Relaxed surfaces of LiNiSn (P63/mmc)

Miller indices refer to the conventional cell with roughly a = 4.4 Å, c = 5.4 Å. A slab's termination, or an adsorbate's site, needn't be the most stable one. Unless it was free, the lattice is the bulk crystal's, which may come from another functional.

A (10-12) slab (8 Li, 8 Ni and 8 Sn atoms), relaxed in RPBE:
24
Lattice="4.5121 0 0 0 9.5471 0 0 0 21.7615" pbc="T T F"
Sn 0 4.507 7.2
Li 0 1.53 7.436
Li 2.256 6.327 7.398
Sn 0 8.099 7.718
Ni 2.256 9.208 7.875
Ni 2.256 3.621 8.019
Ni 0 6.032 9.38
Sn 2.256 1.535 9.549
Li 0 3.211 9.792
Li 2.256 7.805 9.792
Ni 0 0.175 9.856
Sn 2.256 4.989 10.225
Sn 0 7.659 11.536
Ni 2.256 2.926 11.905
Li 0 4.843 11.969
Li 2.256 9.437 11.97
Sn 0 1.565 12.212
Ni 2.256 6.615 12.382
Ni 0 9.027 13.743
Ni 0 3.44 13.886
Sn 2.256 4.549 14.044
Li 2.256 1.57 14.326
Li 0 6.321 14.364
Sn 2.256 8.141 14.561

A (10-12) slab with H added as an adsorbate (1 H, 16 Li, 16 Ni and 16 Sn atoms), relaxed in RPBE with the first 24 atoms held:
49
Lattice="9.0242 0 0 0 9.5471 0 0 0 21.7615" pbc="T T F"
Sn 0 4.507 5.95
Sn 4.512 4.507 5.95
Li 2.256 6.327 6.148
Li 6.768 6.327 6.148
Li 0 1.53 6.186
Li 4.512 1.53 6.186
Sn 0 8.099 6.468
Sn 4.512 8.099 6.468
Ni 2.256 9.208 6.625
Ni 6.768 9.208 6.625
Ni 2.256 3.621 6.769
Ni 6.768 3.621 6.769
Ni 0 6.032 8.13
Ni 4.512 6.032 8.13
Sn 2.256 1.535 8.299
Sn 6.768 1.535 8.299
Li 0 3.211 8.542
Li 4.512 3.211 8.542
Li 2.256 7.805 8.542
Li 6.768 7.805 8.542
Ni 0 0.175 8.606
Ni 4.512 0.175 8.606
Sn 2.256 4.989 8.975
Sn 6.768 4.989 8.975
Sn 4.512 7.639 10.283
Sn 0 7.73 10.489
Ni 2.306 2.937 10.624
Ni 6.718 2.937 10.624
Li 4.512 4.84 10.706
Li 2.265 9.474 10.713
Li 6.759 9.474 10.713
Sn 0 1.665 10.795
Li 0 4.77 10.853
Sn 4.512 1.553 10.994
Ni 2.25 6.562 11.187
Ni 6.774 6.562 11.187
Ni 4.512 8.986 12.478
Ni 4.512 3.47 12.613
Ni 0 0.059 12.819
Sn 2.178 4.448 12.813
Sn 6.847 4.448 12.813
Ni 0 2.982 12.917
Li 4.512 6.292 13.127
Li 2.305 1.569 13.21
Li 6.719 1.569 13.21
Li 0 6.34 13.196
Sn 2.192 8.181 13.259
Sn 6.832 8.181 13.259
H 0 1.503 13.706

A (10-12) slab with H added as an adsorbate (1 H, 16 Li, 16 Ni and 16 Sn atoms), relaxed in RPBE with the first 24 atoms held:
49
Lattice="9.0242 0 0 0 9.5471 0 0 0 21.7615" pbc="T T F"
Sn 0 4.507 5.95
Sn 4.512 4.507 5.95
Li 2.256 6.327 6.148
Li 6.768 6.327 6.148
Li 0 1.53 6.186
Li 4.512 1.53 6.186
Sn 0 8.099 6.468
Sn 4.512 8.099 6.468
Ni 2.256 9.208 6.625
Ni 6.768 9.208 6.625
Ni 2.256 3.621 6.769
Ni 6.768 3.621 6.769
Ni 0 6.032 8.13
Ni 4.512 6.032 8.13
Sn 2.256 1.535 8.299
Sn 6.768 1.535 8.299
Li 0 3.211 8.542
Li 4.512 3.211 8.542
Li 2.256 7.805 8.542
Li 6.768 7.805 8.542
Ni 0 0.175 8.606
Ni 4.512 0.175 8.606
Sn 2.256 4.989 8.975
Sn 6.768 4.989 8.975
Sn 0 7.651 10.235
Sn 4.512 7.668 10.277
Ni 2.262 2.911 10.648
Ni 6.762 2.911 10.648
Li 0 4.809 10.732
Li 4.512 4.844 10.709
Li 2.251 9.467 10.759
Li 6.773 9.467 10.759
Sn 0 1.596 10.951
Sn 4.512 1.562 11.01
Ni 2.248 6.688 11.17
Ni 6.776 6.688 11.17
Ni 0 8.952 12.423
Ni 4.512 8.977 12.485
Ni 4.512 3.457 12.64
Sn 2.25 4.553 12.741
Sn 6.774 4.553 12.741
Ni 0 3.365 12.803
Li 0 6.314 13.112
Li 4.512 6.311 13.142
Li 1.806 1.594 13.333
Li 7.218 1.594 13.333
Sn 2.256 8.157 13.366
Sn 6.768 8.157 13.366
H 0 2.376 14.004

A (10-12) slab (16 Li, 16 Ni and 16 Sn atoms), relaxed in RPBE with the first 24 atoms held:
48
Lattice="9.0242 0 0 0 9.5471 0 0 0 21.7615" pbc="T T F"
Sn 0 4.507 5.95
Sn 4.512 4.507 5.95
Li 2.256 6.327 6.148
Li 6.768 6.327 6.148
Li 0 1.53 6.186
Li 4.512 1.53 6.186
Sn 0 8.099 6.468
Sn 4.512 8.099 6.468
Ni 2.256 9.208 6.625
Ni 6.768 9.208 6.625
Ni 2.256 3.621 6.769
Ni 6.768 3.621 6.769
Ni 0 6.032 8.13
Ni 4.512 6.032 8.13
Sn 2.256 1.535 8.299
Sn 6.768 1.535 8.299
Li 0 3.211 8.542
Li 4.512 3.211 8.542
Li 2.256 7.805 8.542
Li 6.768 7.805 8.542
Ni 0 0.175 8.606
Ni 4.512 0.175 8.606
Sn 2.256 4.989 8.975
Sn 6.768 4.989 8.975
Sn 0 7.667 10.283
Sn 4.512 7.668 10.277
Ni 2.258 2.926 10.652
Ni 6.766 2.926 10.652
Li 0 4.842 10.718
Li 4.512 4.839 10.714
Li 2.253 9.439 10.729
Li 6.771 9.439 10.729
Sn 0 1.567 10.961
Sn 4.512 1.566 10.964
Ni 2.26 6.629 11.139
Ni 6.765 6.629 11.139
Ni 0 9.017 12.488
Ni 4.512 9.014 12.483
Ni 0 3.437 12.637
Ni 4.512 3.445 12.63
Sn 2.255 4.549 12.787
Sn 6.769 4.549 12.787
Li 2.261 1.571 13.081
Li 6.763 1.571 13.081
Li 0 6.316 13.118
Li 4.512 6.318 13.119
Sn 2.256 8.136 13.327
Sn 6.768 8.136 13.327
